Relaxed surfaces of GaTlF6 (R-3)

Miller indices refer to the conventional cell with roughly a = 5.2 Å, c = 14.1 Å. A slab's termination, or an adsorbate's site, needn't be the most stable one. Unless it was free, the lattice is the bulk crystal's, which may come from another functional.

A (0001) slab (36 F, 6 Ga and 6 Tl atoms), relaxed in r2SCAN+rVV10:
48
Lattice="5.0853 0 0 0 8.808 0 0 0 28.6478" pbc="T T F"
F 0.773 1.569 8.249
F 3.596 3.368 8.152
F 3.12 0.783 8.507
F 1.143 4.202 8.495
F 3.954 6.379 8.717
F 1.178 7.118 8.68
Ga 2.228 2.528 8.809
Tl 4.876 8.662 9.294
Ga 0.317 5.541 9.416
F 1.874 2.737 10.593
F 4.441 4.443 10.601
F 4.281 1.459 10.711
F 1.595 8.806 10.687
F 1.571 5.722 10.801
F 4.373 7.349 10.996
Tl 0.087 2.901 11.976
Tl 2.439 7.363 12.007
F 3.543 0.002 13.237
F 0.839 1.261 13.177
F 3.337 3.143 13.16
F 0.978 4.37 13.249
F 3.252 5.787 13.26
F 0.748 7.381 13.353
Ga 0 0 14.324
Ga 2.543 4.404 14.324
F 4.337 1.427 15.294
F 1.834 3.021 15.388
F 4.107 4.438 15.399
F 1.543 8.806 15.411
F 1.748 5.665 15.488
F 4.246 7.548 15.471
Tl 2.646 1.445 16.641
Tl 4.998 5.907 16.672
F 0.712 1.459 17.652
F 3.514 3.086 17.847
F 0.805 7.349 17.937
F 3.49 0.002 17.961
F 0.644 4.365 18.046
F 3.211 6.071 18.054
Ga 4.769 3.267 19.232
Tl 0.209 0.146 19.354
Ga 2.858 6.28 19.839
F 1.131 2.429 19.93
F 3.908 1.69 19.968
F 1.965 8.025 20.14
F 3.942 4.606 20.153
F 4.312 7.239 20.399
F 1.489 5.44 20.496

A (0001) slab (60 F, 10 Ga and 10 Tl atoms), relaxed in r2SCAN+rVV10 with the first 30 atoms held:
80
Lattice="5.0853 0 0 0 8.808 0 0 0 38.1464" pbc="T T F"
F 4.333 1.368 15.431
F 1.734 3.068 15.431
F 4.104 4.371 15.431
F 1.79 5.772 15.431
F 4.277 7.472 15.431
F 1.561 8.775 15.431
Tl 2.543 1.468 16.699
Tl 0 5.872 16.699
F 0.752 1.568 17.966
F 3.524 2.969 17.966
F 0.809 4.272 17.966
F 3.295 5.972 17.966
F 0.982 7.373 17.966
F 3.351 8.676 17.966
Ga 0 2.936 19.073
Ga 2.543 7.34 19.073
F 4.277 1.6 20.18
F 1.561 2.903 20.18
F 4.333 4.304 20.18
F 1.734 6.004 20.18
F 4.104 7.307 20.18
F 1.79 8.708 20.18
Tl 0 0 21.448
Tl 2.543 4.404 21.448
F 3.295 0.1 22.715
F 0.982 1.501 22.715
F 3.351 2.804 22.715
F 0.752 4.504 22.715
F 3.524 5.905 22.715
F 0.809 7.208 22.715
F 3.606 3.377 8.193
F 0.786 1.584 8.284
F 1.151 4.213 8.531
F 3.13 0.795 8.558
F 3.958 6.382 8.741
F 1.182 7.131 8.715
Ga 2.236 2.544 8.854
Tl 4.895 8.681 9.332
Ga 0.317 5.551 9.447
F 1.873 2.746 10.637
F 4.437 4.452 10.634
F 1.602 0.004 10.735
F 4.291 1.467 10.759
F 1.572 5.725 10.829
F 4.384 7.35 11.018
Tl 0.078 2.923 12.019
Tl 2.463 7.353 12.037
F 3.324 3.102 13.22
F 3.29 5.746 13.247
F 3.533 0.018 13.274
F 0.811 1.307 13.266
F 0.99 4.394 13.272
F 0.753 7.421 13.34
Ga 5.072 -0.001 14.36
Ga 2.555 4.404 14.354
Ga 2.53 1.468 23.792
Ga 0.013 5.873 23.787
F 4.333 7.259 24.806
F 1.795 0.126 24.899
F 4.095 1.478 24.874
F 1.761 2.77 24.926
F 4.274 4.565 24.88
F 1.552 5.854 24.872
Tl 5.007 2.949 26.128
Tl 2.622 7.328 26.11
F 0.701 7.33 27.128
F 3.513 0.147 27.317
F 0.794 4.405 27.387
F 3.483 5.868 27.411
F 0.649 1.42 27.513
F 3.212 3.126 27.51
Ga 4.769 0.321 28.699
Tl 0.191 5.999 28.815
Ga 2.849 3.328 29.292
F 3.904 7.549 29.431
F 1.127 8.298 29.406
F 3.934 1.659 29.615
F 1.955 5.077 29.588
F 4.299 4.288 29.863
F 1.479 2.495 29.954
